Relaxed surfaces of La2Si2O7 (P21/c)

Miller indices refer to the conventional cell with roughly a = 5.5 Å, b = 8.8 Å, c = 14.2 Å, beta = 112.2°. A slab's termination, or an adsorbate's site, needn't be the most stable one. Unless it was free, the lattice is the bulk crystal's, which may come from another functional.

A (10-2) slab (24 La, 84 O and 24 Si atoms), relaxed in r2SCAN:
132
Lattice="8.7944 0 0 0 14.3005 0 0 0 30.8436" pbc="T T F"
La 1.803 2.925 8.287
O 1.303 5.299 8.269
La 2.594 10.075 8.287
O 3.094 12.45 8.269
O 2.353 0.734 8.648
O 2.044 7.884 8.648
O 8.384 3.111 9.121
O 4.808 10.261 9.121
O 3.859 3.259 9.237
Si 2.131 6.371 9.19
O 0.538 10.409 9.237
Si 2.266 13.522 9.19
O 3.679 5.898 9.362
O 0.718 13.048 9.362
La 7.943 5.524 9.629
La 5.248 12.675 9.629
Si 4.312 4.573 10.089
Si 0.086 11.723 10.089
O 5.636 0.552 10.325
O 5.895 4.768 10.252
O 7.556 7.702 10.325
O 7.297 11.918 10.252
O 1.349 6.321 10.645
O 3.048 13.471 10.645
O 1.512 2.699 10.698
Si 8.687 2.771 10.69
O 2.885 9.849 10.698
Si 4.505 9.921 10.69
O 8.032 1.407 11.225
O 5.16 8.557 11.225
La 3.511 1.602 11.254
La 0.886 8.752 11.254
Si 6.558 0.864 11.624
O 8.297 4.076 11.587
O 3.761 4.32 11.603
Si 6.634 8.014 11.624
O 4.895 11.226 11.587
O 0.636 11.47 11.603
O 5.689 1.988 12.457
O 7.503 9.138 12.457
O 6.52 6.749 12.607
O 6.672 13.899 12.607
La 1.705 4.807 12.82
La 2.692 11.957 12.82
La 5.979 4.425 12.977
La 7.212 11.575 12.977
O 3.175 0.085 13.345
O 1.222 7.235 13.345
O 2.527 2.583 13.46
O 1.871 9.733 13.46
O 7.931 5.07 14.241
O 4.011 5.286 14.25
O 5.26 12.221 14.241
O 0.386 12.436 14.25
Si 2.352 1.185 14.253
Si 2.045 8.335 14.253
O 0.791 0.772 14.432
O 3.606 7.923 14.432
La 5.436 0.475 14.633
La 7.756 7.626 14.633
O 5.677 2.945 15.153
Si 4.236 6.612 15.177
O 7.515 10.095 15.153
Si 0.161 13.763 15.177
O 1.39 4.516 15.294
O 3.008 11.666 15.294
O 5.787 6.85 15.55
O 7.405 14 15.55
O 3.118 1.271 15.69
Si 8.633 4.753 15.666
O 1.28 8.421 15.69
Si 4.559 11.903 15.666
La 3.358 3.74 16.21
La 1.039 10.89 16.21
O 8.003 3.443 16.411
O 5.188 10.593 16.411
Si 6.443 3.03 16.591
O 8.408 6.08 16.594
O 3.534 6.295 16.602
Si 6.749 10.18 16.591
O 4.784 13.23 16.594
O 0.863 13.446 16.602
O 6.268 1.633 17.384
O 6.924 8.783 17.384
O 5.619 4.13 17.499
O 7.573 11.281 17.499
La 1.582 6.94 17.867
La 2.815 14.091 17.867
La 6.102 6.559 18.023
La 7.09 13.709 18.023
O 2.122 4.616 18.236
O 2.275 11.767 18.236
O 3.106 2.227 18.386
O 1.292 9.378 18.386
Si 2.236 3.351 19.219
O 8.159 7.046 19.24
Si 2.161 10.501 19.219
O 5.033 14.196 19.24
O 0.497 0.139 19.256
O 3.9 7.289 19.256
La 5.283 2.613 19.59
O 0.763 2.809 19.619
La 7.909 9.763 19.59
O 3.634 9.959 19.619
O 7.282 1.516 20.145
O 5.909 8.666 20.145
Si 0.107 1.444 20.154
O 5.746 5.045 20.198
Si 4.29 8.595 20.154
O 7.445 12.195 20.198
O 3.159 3.663 20.519
O 1.238 10.814 20.519
O 1.498 6.598 20.592
O 2.9 13.748 20.592
Si 8.709 6.793 20.755
Si 4.483 13.943 20.755
La 3.546 5.841 21.214
La 0.851 12.991 21.214
O 8.076 5.467 21.481
O 5.116 12.618 21.481
O 4.936 0.957 21.607
O 8.256 8.107 21.607
O 0.411 1.105 21.722
Si 6.528 4.994 21.653
O 3.987 8.255 21.722
Si 6.664 12.145 21.653
O 6.442 3.482 22.195
O 6.75 10.632 22.195
La 6.991 1.29 22.556
O 5.701 6.066 22.574
La 6.201 8.441 22.556
O 7.491 13.216 22.574

A (102) slab (32 La, 112 O and 32 Si atoms), relaxed in r2SCAN:
176
Lattice="8.7944 0 0 0 20.9179 0 0 0 29.0694" pbc="T T F"
O 6.781 4.041 7.942
O 6.411 14.5 7.942
O 3.077 0.095 8.278
O 1.32 10.554 8.278
O 7.455 6.706 8.458
O 5.737 17.165 8.458
O 8.201 0.028 8.705
O 5.567 1.045 8.678
Si 4.026 1.26 8.663
O 0.989 3.616 8.727
O 4.991 10.487 8.705
O 7.625 11.504 8.678
Si 0.371 11.719 8.663
O 3.409 14.074 8.727
Si 6.653 5.339 8.866
Si 6.539 15.798 8.866
La 7.705 2.33 9.152
O 3.473 2.646 9.184
O 5.084 5.676 9.185
La 6.944 9.105 9.195
La 5.486 12.789 9.152
O 0.925 13.105 9.184
O 8.108 16.135 9.185
La 6.248 19.564 9.195
La 0.815 5.939 9.55
La 3.582 16.398 9.55
La 3.148 9.662 9.598
La 1.249 20.121 9.598
O 2.885 7.07 9.668
O 1.513 17.529 9.668
Si 1.987 3.014 9.845
Si 2.41 13.473 9.845
Si 4.363 6.689 10.215
O 5.107 8.151 10.242
Si 0.034 17.148 10.215
O 8.085 18.61 10.242
O 7.425 4.885 10.286
O 5.767 15.344 10.286
O 1.342 1.636 10.432
O 0.177 8.333 10.367
O 3.056 12.095 10.432
O 4.22 18.792 10.367
O 2.156 4.161 10.955
O 2.241 14.62 10.955
O 6.613 10.194 11.318
O 6.578 20.653 11.318
O 7.378 2.312 11.659
O 5.813 12.771 11.659
O 4.506 6.2 11.766
O 8.686 16.659 11.766
Si 0.066 7.808 11.9
Si 4.331 18.267 11.9
O 0.827 6.361 11.955
O 3.183 9.689 12.036
O 3.57 16.819 11.955
O 1.214 20.148 12.036
Si 6.591 1.026 12.28
O 7.342 7.438 12.317
Si 6.6 11.485 12.28
O 5.85 17.897 12.317
La 7.059 4.95 12.628
La 6.133 15.409 12.628
O 5.074 1.419 12.719
O 8.118 11.878 12.719
La 5.37 8.512 12.771
La 7.821 18.971 12.771
La 0.892 1.653 12.887
O 0.747 8.863 12.941
La 3.505 12.112 12.887
O 3.651 19.322 12.941
La 2.693 5.234 13.041
La 1.704 15.693 13.041
Si 2.294 9.152 13.324
Si 2.103 19.611 13.324
O 2.854 2.703 13.499
O 1.544 13.161 13.499
O 7.496 0.553 13.575
O 5.066 3.965 13.604
O 5.695 11.012 13.575
O 8.126 14.424 13.604
Si 4.426 2.481 13.765
O 0.269 4.023 13.756
O 3.06 7.808 13.843
Si 8.766 12.94 13.765
O 4.128 14.482 13.756
O 1.338 18.267 13.843
O 2.446 10.343 14.401
O 1.951 20.802 14.401
O 6.348 6.136 14.669
O 6.843 16.595 14.669
O 5.735 8.67 15.226
O 7.457 19.129 15.226
O 4.667 1.997 15.313
Si 0.028 3.539 15.304
O 8.525 12.456 15.313
Si 4.369 13.998 15.304
O 0.669 2.054 15.465
O 3.099 5.466 15.494
O 3.729 12.513 15.465
O 1.298 15.925 15.494
O 7.251 3.317 15.57
O 5.941 13.776 15.57
Si 6.5 7.326 15.746
Si 6.692 17.785 15.746
La 7.09 0.786 16.028
La 6.101 11.245 16.028
O 8.048 7.616 16.128
O 5.144 18.075 16.128
La 5.289 4.367 16.183
La 7.903 14.826 16.183
La 3.424 7.966 16.298
La 0.973 18.425 16.298
La 2.662 1.07 16.441
O 0.676 4.6 16.35
La 1.735 11.529 16.441
O 3.721 15.059 16.35
Si 2.194 4.994 16.789
O 1.453 9.04 16.753
Si 2.203 15.453 16.789
O 2.944 19.499 16.753
O 5.611 6.789 17.033
O 7.58 17.248 17.033
O 7.967 10.118 17.115
O 5.225 20.577 17.115
Si 8.728 8.67 17.17
Si 4.464 19.129 17.17
O 4.288 10.278 17.304
O 0.109 20.737 17.304
O 2.981 3.707 17.41
O 1.416 14.166 17.41
O 2.181 6.285 17.751
O 2.216 16.744 17.751
O 6.553 1.858 18.114
O 6.639 12.317 18.114
O 5.739 4.384 18.638
O 7.453 14.843 18.638
O 8.617 8.145 18.703
O 4.575 18.604 18.703
O 3.028 1.135 18.784
O 3.687 8.328 18.827
O 1.37 11.594 18.784
O 0.71 18.787 18.827
Si 4.431 9.79 18.854
Si 8.76 20.249 18.854
Si 6.384 3.006 19.224
Si 6.807 13.465 19.224
O 5.91 9.409 19.401
O 7.282 19.867 19.401
La 5.212 0.081 19.52
La 5.646 6.817 19.472
La 7.979 10.54 19.52
La 7.545 17.276 19.472
O 0.686 0.343 19.885
O 7.87 3.373 19.886
La 3.308 3.689 19.917
La 1.85 7.373 19.874
O 3.711 10.802 19.885
O 5.322 13.832 19.886
La 1.089 14.148 19.917
La 2.547 17.832 19.874
Si 2.256 0.681 20.203
Si 2.142 11.14 20.203
O 5.386 2.404 20.343
O 7.806 12.863 20.343
Si 8.423 4.759 20.407
O 1.17 4.974 20.391
O 3.804 5.992 20.365
Si 4.769 15.218 20.407
O 3.228 15.433 20.391
O 0.593 16.451 20.365
O 1.34 9.772 20.612
O 3.057 20.231 20.612
O 7.474 5.925 20.792
O 5.718 16.384 20.792
O 2.384 1.978 21.127
O 2.013 12.437 21.127

A (10-2) slab (24 La, 84 O and 24 Si atoms), relaxed in r2SCAN:
132
Lattice="8.7944 0 0 0 14.2298 0 0 0 30.9757" pbc="T T F"
La 6.201 1.18 8.339
O 7.496 5.933 8.32
La 6.991 8.295 8.339
O 5.696 13.048 8.32
O 6.764 3.357 8.698
O 6.428 10.472 8.698
O 3.985 1.006 9.178
Si 6.669 4.866 9.245
O 0.412 8.121 9.178
Si 6.522 11.981 9.245
O 8.256 0.85 9.296
O 4.936 7.964 9.296
O 5.119 5.328 9.415
O 8.073 12.443 9.415
La 0.856 5.71 9.68
La 3.541 12.825 9.68
Si 4.484 6.65 10.148
Si 8.707 13.765 10.148
O 2.902 6.455 10.308
O 1.495 13.57 10.308
O 1.239 3.537 10.383
O 3.158 10.652 10.383
Si 4.29 1.339 10.747
O 7.448 4.918 10.699
Si 0.107 8.454 10.747
O 5.743 12.033 10.699
O 5.909 1.407 10.757
O 7.283 8.522 10.757
La 7.909 2.493 11.311
O 3.636 2.701 11.289
La 5.282 9.608 11.311
O 0.761 9.816 11.289
O 3.896 0.035 11.643
O 0.501 7.15 11.643
Si 2.159 3.233 11.685
O 5.034 6.902 11.661
Si 2.239 10.348 11.685
O 8.158 14.017 11.661
O 1.291 2.11 12.519
O 3.107 9.225 12.519
O 2.265 4.496 12.67
O 2.133 11.611 12.67
La 7.096 6.425 12.883
La 6.096 13.54 12.883
La 2.819 6.804 13.043
La 1.578 13.919 13.043
O 7.569 4.013 13.408
O 5.622 11.128 13.408
O 6.933 1.517 13.52
O 6.259 8.632 13.52
Si 6.749 2.911 14.315
O 4.789 5.946 14.314
O 0.858 6.173 14.307
Si 6.443 10.026 14.315
O 8.403 13.061 14.314
O 3.539 13.288 14.307
O 5.185 3.311 14.495
O 8.006 10.425 14.495
La 1.036 3.623 14.695
La 3.361 10.738 14.695
O 1.282 1.163 15.222
Si 4.557 4.621 15.241
O 3.116 8.278 15.222
Si 8.634 11.736 15.241
O 7.402 6.718 15.366
O 5.789 13.833 15.366
O 3.005 4.39 15.61
O 1.392 11.505 15.61
Si 0.16 6.487 15.734
Si 4.237 13.602 15.734
O 7.513 2.831 15.754
O 5.679 9.946 15.754
La 7.759 0.371 16.28
La 5.433 7.485 16.28
O 3.609 0.683 16.48
O 0.788 7.798 16.48
Si 2.046 1.083 16.66
O 5.256 4.935 16.669
O 0.391 5.162 16.662
Si 2.352 8.197 16.66
O 7.936 12.05 16.669
O 4.006 12.277 16.662
O 1.862 2.477 17.455
O 2.535 9.592 17.455
O 3.172 7.096 17.568
O 1.225 14.211 17.568
La 7.216 4.304 17.932
La 5.976 11.419 17.932
La 2.699 4.683 18.093
La 1.699 11.798 18.093
O 6.662 6.613 18.306
O 6.53 13.727 18.306
O 7.504 1.883 18.456
O 5.688 8.998 18.456
Si 6.636 0.761 19.29
O 4.898 3.959 19.332
O 0.637 4.207 19.314
Si 6.556 7.876 19.29
O 8.294 11.074 19.332
O 3.76 11.322 19.314
O 5.158 1.293 19.687
La 0.885 1.501 19.665
O 8.033 8.407 19.687
La 3.512 8.616 19.665
O 2.885 2.587 20.219
Si 4.504 2.655 20.229
O 1.512 9.702 20.219
Si 8.688 9.769 20.229
O 3.051 6.19 20.276
O 1.346 13.305 20.276
O 7.555 0.457 20.593
O 5.637 7.572 20.593
O 7.299 4.654 20.668
O 5.892 11.769 20.668
Si 0.087 4.459 20.828
Si 4.31 11.574 20.828
La 5.253 5.399 21.296
La 7.938 12.514 21.296
O 0.722 5.781 21.56
O 3.676 12.895 21.56
O 0.539 3.144 21.68
Si 2.272 6.243 21.731
O 3.858 10.259 21.68
Si 2.125 13.357 21.731
O 4.809 2.988 21.798
O 8.382 10.102 21.798
O 2.031 0.636 22.278
O 2.366 7.751 22.278
La 2.594 2.813 22.637
La 1.804 9.928 22.637
O 3.099 5.175 22.656
O 1.299 12.29 22.656

A (10-2) slab (32 La, 112 O and 32 Si atoms), relaxed in r2SCAN:
176
Lattice="8.7944 0 0 0 14.2298 0 0 0 36.0199" pbc="T T F"
La 6.198 1.204 8.348
O 7.489 5.958 8.34
La 6.994 8.319 8.348
O 5.703 13.073 8.34
O 6.77 3.38 8.723
O 6.422 10.495 8.723
O 3.98 1.031 9.188
O 0.417 8.146 9.188
O 8.251 0.863 9.305
Si 6.667 4.89 9.267
O 4.94 7.978 9.305
Si 6.525 12.005 9.267
O 5.114 5.343 9.441
O 8.078 12.458 9.441
La 0.852 5.732 9.701
La 3.545 12.847 9.701
Si 4.481 6.671 10.164
Si 8.711 13.786 10.164
O 2.897 6.482 10.322
O 1.5 13.597 10.322
O 1.237 3.548 10.377
O 3.16 10.662 10.377
O 7.448 4.946 10.721
O 5.744 12.061 10.721
Si 4.289 1.367 10.756
O 5.908 1.431 10.757
Si 0.108 8.482 10.756
O 7.284 8.546 10.757
La 7.904 2.511 11.314
O 3.638 2.732 11.299
La 5.287 9.626 11.314
O 0.759 9.847 11.299
O 3.895 0.066 11.657
Si 2.155 3.257 11.684
O 5.023 6.93 11.679
O 0.502 7.181 11.657
Si 2.243 10.372 11.684
O 8.168 14.045 11.679
O 1.294 2.134 12.527
O 3.104 9.249 12.527
O 2.24 4.534 12.655
O 2.157 11.649 12.655
La 7.084 6.443 12.907
La 6.107 13.558 12.907
La 2.791 6.834 13.054
La 1.607 13.949 13.054
O 7.559 4.027 13.416
O 5.633 11.142 13.416
O 6.898 1.54 13.507
O 6.294 8.655 13.507
Si 6.73 2.925 14.316
O 4.767 5.991 14.328
O 0.786 6.198 14.303
Si 6.462 10.04 14.316
O 8.425 13.106 14.328
O 3.611 13.313 14.303
O 5.172 3.348 14.489
O 8.02 10.463 14.489
La 1.013 3.652 14.686
La 3.384 10.767 14.686
Si 4.535 4.653 15.234
Si 8.656 11.767 15.234
O 1.326 1.236 15.258
O 3.071 8.35 15.258
O 7.34 6.709 15.429
O 5.852 13.824 15.429
O 2.977 4.434 15.577
O 1.42 11.549 15.577
Si 0.11 6.488 15.747
Si 4.288 13.603 15.747
O 7.497 2.83 15.751
O 5.695 9.944 15.751
La 7.815 0.404 16.332
La 5.376 7.519 16.332
O 3.662 0.685 16.479
O 0.735 7.8 16.479
Si 2.115 1.118 16.683
O 5.209 4.939 16.681
O 0.35 5.165 16.672
Si 2.282 8.233 16.683
O 7.983 12.054 16.681
O 4.048 12.28 16.672
O 2.01 2.477 17.541
O 2.388 9.592 17.541
O 1.259 0.018 17.56
O 3.138 7.133 17.56
La 7.184 4.326 17.934
La 6.008 11.441 17.934
La 2.787 4.735 18.086
La 1.611 11.85 18.086
O 7.535 1.928 18.46
O 6.407 6.584 18.479
O 5.657 9.043 18.46
O 6.785 13.699 18.479
Si 6.679 0.829 19.336
O 4.747 3.897 19.348
O 0.812 4.122 19.339
Si 6.512 7.944 19.336
O 8.445 11.012 19.348
O 3.585 11.237 19.339
O 5.132 1.261 19.541
O 8.06 8.376 19.541
La 0.979 1.543 19.688
La 3.418 8.658 19.688
Si 4.507 2.573 20.272
O 3.1 6.232 20.269
Si 8.685 9.688 20.272
O 1.297 13.347 20.269
O 7.374 4.627 20.443
O 5.818 11.742 20.443
O 2.943 2.353 20.591
O 1.455 9.467 20.591
O 7.469 0.711 20.762
Si 0.138 4.409 20.786
O 5.723 7.826 20.762
Si 4.259 11.524 20.786
La 5.41 5.41 21.334
La 7.781 12.525 21.334
O 0.775 5.713 21.531
O 3.622 12.828 21.531
O 5.184 2.863 21.717
O 0.369 3.071 21.692
Si 2.333 6.137 21.704
O 8.008 9.978 21.717
O 4.028 10.186 21.692
Si 2.064 13.251 21.704
O 1.897 0.407 22.513
O 2.501 7.522 22.513
O 3.162 5.034 22.604
O 1.235 12.149 22.604
La 7.188 2.227 22.966
La 6.004 9.342 22.966
La 2.687 2.619 23.113
La 1.71 9.734 23.113
O 6.638 4.528 23.365
O 6.554 11.643 23.365
O 5.691 6.927 23.493
O 7.501 14.042 23.493
O 0.626 2.132 24.341
Si 6.552 5.805 24.336
O 3.771 9.246 24.341
Si 6.64 12.919 24.336
O 4.899 1.881 24.363
O 8.292 8.996 24.363
O 8.035 6.33 24.721
La 3.507 6.55 24.706
O 5.157 13.444 24.721
La 0.89 13.665 24.706
O 2.887 0.516 25.263
Si 4.505 0.579 25.264
O 3.05 4.115 25.299
O 1.51 7.631 25.263
Si 8.686 7.694 25.264
O 1.347 11.23 25.299
O 5.634 5.514 25.643
O 7.557 12.629 25.643
O 7.295 2.579 25.698
O 5.897 9.694 25.698
Si 0.084 2.39 25.856
Si 4.313 9.505 25.856
La 5.249 3.329 26.319
La 7.942 10.444 26.319
O 0.717 3.718 26.579
O 3.681 10.833 26.579
O 0.543 1.083 26.715
O 3.854 8.198 26.715
O 4.814 0.916 26.832
Si 2.269 4.172 26.753
O 8.377 8.031 26.832
Si 2.128 11.287 26.753
O 2.373 5.681 27.297
O 2.024 12.796 27.297
La 2.597 0.742 27.672
O 3.091 3.103 27.68
La 1.8 7.857 27.672
O 1.306 10.218 27.68

A (011) slab (16 La, 56 O and 16 Si atoms), relaxed in r2SCAN with the first 38 atoms held:
88
Lattice="5.4439 0 0 -0.0926 15.8491 0 0 0 30.1974" pbc="T T F"
O 2.678 0.798 12.122
O 1.733 9.473 12.477
O 4.551 10.841 12.599
O 2.721 4.069 12.704
La 4.082 14.802 12.895
Si 1.315 0.888 13.014
O 0.133 4.365 13.041
O 0.09 7.41 12.997
O 2.683 7.157 13.077
Si 1.454 8.199 13.423
O 2.808 12.632 13.554
Si 1.49 3.759 13.716
O 0.942 15.374 13.827
Si 4.166 11.775 13.854
O 1.321 2.168 14.009
O -0.047 12.829 13.957
La 4.089 5.689 14.526
O 1.447 8.626 14.987
O 1.875 4.559 15.061
O 3.568 14.961 15.136
O 3.997 10.894 15.21
La 1.355 13.83 15.672
O 4.215 1.503 16.188
O 0.047 6.691 16.241
Si 1.278 7.745 16.343
O 4.502 4.146 16.371
Si 3.954 15.761 16.481
O 2.636 6.888 16.644
Si 3.99 11.32 16.774
O 2.761 12.363 17.121
Si 4.222 2.782 17.183
O 5.353 12.11 17.201
O 5.311 15.154 17.157
La 1.362 4.717 17.302
O 2.722 15.451 17.493
O 0.893 8.679 17.599
O 3.71 10.046 17.721
O 2.859 2.873 18.076
O 3.499 9.957 7.772
O 3.114 6.844 7.932
La 1.676 8.736 8.467
O 0.085 1.679 8.866
O 4.191 12.361 8.882
Si 3.997 10.748 9.075
O 4.533 14.989 9.086
Si 1.183 2.702 9.265
O 2.613 2.093 9.437
Si 3.717 6.532 9.372
O 5.214 7.081 9.789
O 5.366 10.146 9.752
Si 4.143 13.646 9.866
La 1.143 15.565 9.902
O 0.674 3.945 10.066
O 3.433 5.106 10.132
O 2.781 10.484 10.155
O 2.659 7.555 10.255
O 2.716 13.781 10.66
O 5.32 13.59 11.039
La 4.056 2.91 11.139
La 1.331 5.864 11.292
La 4.097 8.836 11.615
La 1.352 11.708 11.723
O 0.119 0.973 11.868
O 5.417 2.697 18.329
La 4.092 7.812 18.475
La 1.347 10.684 18.583
La 4.112 13.655 18.905
La 1.48 0.761 19.059
O 0.124 5.93 19.158
O 2.728 5.739 19.537
O 2.785 11.965 19.942
O 2.663 9.036 20.043
O 2.011 14.414 20.065
O 4.77 15.575 20.131
La 4.301 3.955 20.295
Si 1.301 5.874 20.331
O 0.078 9.374 20.446
O 0.23 12.439 20.408
O 2.923 1.578 20.761
Si 1.727 12.988 20.825
Si 4.354 0.969 20.932
O 0.911 4.531 21.111
Si 1.447 8.772 21.122
O 0.007 1.992 21.331
O 1.253 7.158 21.316
La 3.768 10.784 21.73
O 2.33 12.676 22.265
O 1.945 9.563 22.425

A (110) slab (24 La, 84 O and 24 Si atoms), relaxed in r2SCAN with the first 58 atoms held:
132
Lattice="10.343 0 0 2.8165 13.9483 0 0 0 30.4394" pbc="T T F"
O 9.078 8.538 12.196
O 4.01 2.541 12.305
La 11.907 8.693 12.293
Si 6.735 0.387 12.602
O 6.393 5.925 12.709
La 8.966 6.019 12.838
O 8.266 0.15 13.044
O 6.641 9.269 13.02
La 5.941 3.399 13.226
O 8.513 3.494 13.355
Si 8.172 9.031 13.461
La 3 0.726 13.771
O 10.897 6.877 13.759
O 5.829 0.881 13.868
O 4.786 12.173 14.031
O 0.542 0.914 14.077
O 8.804 10.373 14.128
La 12.472 12.57 14.066
La 5.321 7.516 14.305
O 11.499 10.149 14.278
O 2.897 7.579 14.484
O 8.094 7.8 14.517
O 2.134 5.017 14.842
O 4.83 4.905 14.88
Si 1.68 6.578 14.873
Si 8.603 3.642 14.995
O 4.527 9.699 15.052
Si 10.115 10.595 15.055
O 3.359 2.677 15.193
O 8.682 5.232 15.247
Si 3.438 4.267 15.445
Si 4.742 11.262 15.384
O 10.331 12.157 15.388
Si 10.362 1.33 15.567
O 9.907 2.891 15.598
O 7.212 3.003 15.559
O 3.948 0.109 15.922
O 9.144 0.329 15.956
La 6.721 0.393 16.134
O 3.358 11.708 16.161
O 6.054 11.484 16.311
O 11.5 6.994 16.363
La 2.386 9.287 16.374
O 10.072 9.684 16.409
O 6.213 7.028 16.571
O 1.145 1.031 16.68
La 9.042 7.183 16.669
Si 6.686 12.826 16.978
O 3.528 4.415 17.084
La 6.101 4.509 17.214
O 3.775 7.759 17.395
O 8.217 12.588 17.42
La 3.075 1.889 17.601
O 5.648 1.984 17.731
Si 5.307 7.521 17.837
O 8.031 5.367 18.135
La 2.951 13.164 18.146
O 5.78 13.319 18.244
O 11.399 9.518 7.719
La 11.737 7.457 8.699
O 9.27 10.684 8.86
O 1.071 5.107 8.989
Si 10.843 10.367 8.965
O 11.774 11.677 9.417
O 3.293 8.135 9.503
La 5.598 2.192 9.728
O 3.374 2.459 9.743
O 7.546 13.88 9.711
La 2.145 0.157 9.835
O 4.123 11.985 9.926
La 8.128 9.157 10.115
O 5.743 9.071 10.162
O 10.907 9.258 10.218
Si 2.566 12.211 10.441
O 5.046 6.501 10.475
Si 4.535 8.05 10.492
Si 11.29 5.068 10.584
O 7.756 6.498 10.579
O 12.921 13.868 10.57
O 6.205 4.181 10.779
O 7.27 11.278 10.801
Si 6.388 5.806 11.045
Si 7.555 12.837 10.974
O 11.19 6.632 11.055
Si 2.836 2.914 11.227
O 10.081 4.186 11.249
O 2.334 4.423 11.288
O 6.864 1.636 11.538
O 1.675 1.796 11.55
O 6.163 13.339 11.76
La 9.66 1.951 11.934
La 5.161 10.767 11.905
O 2.526 11.449 11.899
O 8.885 13.055 11.883
O 4.012 8.508 12.005
O 10.846 13.349 18.435
La 2.381 5.958 18.505
O 12.331 10.408 18.541
La 9.697 11.09 18.534
O 5.973 8.802 18.556
O 8.695 8.518 18.68
O 10.366 6.112 18.889
O 5.178 6.273 18.901
O 9.708 3.486 19.151
O 1.96 3.722 19.191
Si 9.206 4.994 19.212
O 0.851 1.276 19.384
Si 5.653 2.102 19.394
Si 7.303 9.02 19.465
O 7.588 10.579 19.639
O 5.836 3.728 19.66
O 4.285 1.411 19.86
Si 0.751 2.841 19.855
O 1.937 7.989 19.87
Si 10.323 13.807 19.947
O 6.995 1.408 19.965
Si 1.949 9.646 19.998
O 3.95 12.598 20.222
La 6.73 12.7 20.325
O 9.115 12.785 20.278
O 10.735 9.872 20.513
La 9.896 7.752 20.605
O 8.667 5.45 20.696
La 6.443 5.717 20.711
O 7.312 7.977 20.728
O 11.565 13.722 20.936
O 3.084 10.179 21.022
O 0.627 2.802 21.45
Si 4.015 11.49 21.474
O 5.588 11.173 21.58
La 0.304 0.452 21.741
O 3.459 12.339 22.721

A (010) slab (16 La, 56 O and 16 Si atoms), relaxed in r2SCAN:
88
Lattice="5.4439 0 0 -0.0926 13.1853 0 0 0 33.0631" pbc="T T F"
O 3.898 3.776 7.432
Si 4.663 2.586 8.079
O 3.857 1.278 8.521
O 0.719 2.661 8.471
La 3.84 5.706 8.841
O 2.58 7.673 9.026
O 5.314 7.476 9.213
O 0.598 10.736 9.294
La 4.16 9.695 9.624
O 1.512 5.429 9.741
Si 1.307 7.055 9.825
O 3.526 12.118 9.888
Si 3.895 0.507 9.995
O 4.089 4.16 10.585
La 1.331 3.094 10.715
O 5.252 0.886 10.808
O 2.673 1.107 10.905
La 1.234 11.966 10.938
O 1.36 7.508 11.395
O 2.618 9.891 11.495
O -0.009 9.766 11.874
Si 1.406 8.978 12.086
Si 4.085 4.217 12.222
O 5.399 3.368 12.674
O 2.761 3.459 12.759
O 4.146 5.734 12.804
La 4.005 1.105 13.124
O 2.577 12.163 13.392
O -0.054 12.358 13.457
O 1.768 8.859 13.651
La 3.956 10.143 13.832
O 1.647 1.221 14.131
Si 1.317 12.806 14.211
Si 4.127 6.222 14.366
O 4.4 7.804 14.489
La 1.304 3.501 14.898
O 4.45 2.264 15.056
O 2.764 5.779 15.149
O 5.356 5.536 15.227
La 1.259 7.758 15.577
O -0.051 9.988 15.835
O 1.322 12.309 15.762
O 2.561 9.959 16.173
Si 1.205 10.832 16.43
Si 4.146 2.353 16.633
O 2.79 3.227 16.891
O 5.402 3.198 17.228
O 4.029 0.877 17.301
La 4.092 5.428 17.486
O -0.005 7.65 17.836
O 2.587 7.406 17.914
O 0.901 10.921 18.007
La 4.047 9.684 18.165
O 0.952 5.382 18.574
Si 1.224 6.963 18.697
Si 4.034 0.379 18.852
O 3.705 11.964 18.933
La 1.396 3.042 19.231
O 3.584 4.326 19.413
O 5.405 0.827 19.606
O 2.774 1.023 19.671
La 1.346 12.08 19.939
O 1.205 7.451 20.259
O 2.591 9.727 20.304
O -0.048 9.817 20.389
Si 1.266 8.969 20.841
Si 3.946 4.208 20.978
O 5.36 3.419 21.189
O 2.734 3.295 21.568
O 3.991 5.677 21.668
La 4.117 1.219 22.125
O 2.678 12.079 22.159
La 4.02 10.092 22.348
O 0.099 12.3 22.255
O 1.262 9.025 22.479
Si 1.456 12.679 23.068
O 1.825 1.067 23.175
Si 4.044 6.13 23.238
O 3.839 7.757 23.322
La 1.191 3.49 23.439
O 4.753 2.449 23.769
O 0.037 5.709 23.851
O 2.772 5.512 24.037
La 1.511 7.479 24.222
O 1.494 11.907 24.542
O 4.633 10.524 24.592
Si 0.688 10.599 24.984
O 1.453 9.409 25.632
